Relaxed structures: P63/mmc Ti(0001) on Fm-3m Cu(100)

7 cells of Ti(0001) on 8 of Cu(100), with [1-100] along [011]; the film is strained by −0.5% and −1.6% in the plane and +0.7% along its normal. The learned potential PET-MAD placed the film on the substrate, for up to three pairs of terminations. DFT then relaxed up to 6 Å on each side of the interface, with the rest of the substrate held and the rest of the film rigid, and the same atoms of each slab alone.

The interface (Cu56Ti35), relaxed in r2SCAN+rVV10:
91
Lattice="-5.0479 0 0 -2.5239 -10.0957 0 0 0 35.84" pbc="T T F"
Cu -5.048 -7.573 7.012
Cu -2.524 -7.573 7.012
Cu -5.048 -5.049 7.012
Cu -2.524 -5.049 7.012
Cu -5.048 -2.525 7.012
Cu -2.524 -2.525 7.012
Cu -2.524 -0.001 7.012
Cu 0 -0.001 7.012
Cu -6.311 -8.835 8.73
Cu -3.787 -8.835 8.73
Cu -6.311 -6.311 8.73
Cu -3.787 -6.311 8.73
Cu -3.787 -3.787 8.73
Cu -1.263 -3.787 8.73
Cu -3.787 -1.263 8.73
Cu -1.263 -1.263 8.73
Cu -5.047 -7.571 10.508
Cu -2.523 -7.571 10.508
Cu -5.047 -5.047 10.508
Cu -2.523 -5.047 10.508
Cu -5.047 -2.523 10.508
Cu -2.523 -2.523 10.508
Cu -2.523 0.001 10.508
Cu 0.001 0.001 10.508
Cu -6.31 -8.834 12.262
Cu -3.786 -8.834 12.262
Cu -6.31 -6.31 12.262
Cu -3.786 -6.31 12.262
Cu -3.786 -3.786 12.262
Cu -1.262 -3.786 12.262
Cu -3.786 -1.262 12.262
Cu -1.262 -1.262 12.262
Cu -2.528 -10.092 14.04
Cu -5.045 -7.571 14.043
Cu -2.525 -7.57 14.042
Cu -2.521 -5.051 14.042
Cu -5.05 -5.048 14.042
Cu -5.053 -2.523 14.04
Cu -2.518 -2.527 14.04
Cu -2.517 0 14.04
Cu -6.306 -8.839 15.802
Cu -3.786 -8.824 15.828
Cu -6.307 -6.32 15.821
Cu -3.785 -6.3 15.82
Cu -3.785 -3.781 15.801
Cu -1.261 -3.795 15.828
Cu -3.783 -1.262 15.792
Cu -1.262 -1.261 15.829
Cu -5.067 -10.092 17.615
Cu -5.051 -7.566 17.625
Cu -2.512 -7.582 17.623
Cu -2.529 -5.052 17.626
Cu -5.036 -5.039 17.621
Cu -5.028 -2.52 17.607
Cu -2.544 -2.524 17.615
Cu -5.028 -0.007 17.608
Ti -6.3 -8.541 19.738
Ti -3.784 -4.057 19.733
Ti -3.794 -1.251 19.71
Ti -3.761 -9.838 19.803
Ti -3.768 -6.904 19.77
Ti -6.286 -5.686 19.774
Ti -1.237 -2.743 19.805
Ti -7.154 -9.921 22.023
Ti -4.66 -8.418 21.995
Ti -2.123 -7.058 22.009
Ti -4.643 -5.531 22.014
Ti -2.139 -4.166 21.99
Ti -4.628 -2.672 22.024
Ti -2.147 -1.242 21.974
Ti -3.785 -9.903 24.363
Ti -6.309 -8.461 24.363
Ti -3.785 -7.018 24.363
Ti -6.309 -5.576 24.363
Ti -3.785 -4.134 24.363
Ti -1.261 -2.692 24.363
Ti -3.785 -1.249 24.363
Ti -7.176 -9.904 26.736
Ti -4.652 -8.462 26.736
Ti -2.128 -7.02 26.736
Ti -4.652 -5.578 26.736
Ti -2.128 -4.135 26.736
Ti -4.652 -2.693 26.736
Ti -2.128 -1.251 26.736
Ti -3.801 -9.909 28.92
Ti -6.325 -8.467 28.92
Ti -3.801 -7.025 28.92
Ti -6.325 -5.582 28.92
Ti -3.801 -4.14 28.92
Ti -1.277 -2.698 28.92
Ti -3.801 -1.256 28.92

The strained slab of P63/mmc Ti(0001) alone (Ti35), relaxed in r2SCAN+rVV10:
35
Lattice="-5.0479 0 0 -2.5239 -10.0957 0 0 0 22.4" pbc="T T F"
Ti -3.77 -9.898 6.66
Ti -6.294 -8.456 6.66
Ti -3.77 -7.014 6.66
Ti -6.294 -5.572 6.66
Ti -3.77 -4.129 6.66
Ti -1.246 -2.687 6.66
Ti -3.77 -1.245 6.66
Ti -7.157 -9.903 8.823
Ti -4.633 -8.461 8.823
Ti -2.109 -7.019 8.823
Ti -4.633 -5.577 8.823
Ti -2.109 -4.134 8.823
Ti -4.633 -2.692 8.823
Ti -2.109 -1.25 8.823
Ti -3.766 -9.897 11.197
Ti -6.29 -8.455 11.197
Ti -3.766 -7.013 11.197
Ti -6.29 -5.571 11.197
Ti -3.766 -4.128 11.197
Ti -1.242 -2.686 11.197
Ti -3.766 -1.244 11.197
Ti -7.158 -9.899 13.57
Ti -4.634 -8.456 13.57
Ti -2.11 -7.014 13.57
Ti -4.634 -5.572 13.57
Ti -2.11 -4.13 13.57
Ti -4.634 -2.687 13.57
Ti -2.11 -1.245 13.57
Ti -3.782 -9.903 15.754
Ti -6.306 -8.461 15.754
Ti -3.782 -7.019 15.754
Ti -6.306 -5.577 15.754
Ti -3.782 -4.135 15.754
Ti -1.258 -2.692 15.754
Ti -3.782 -1.25 15.754
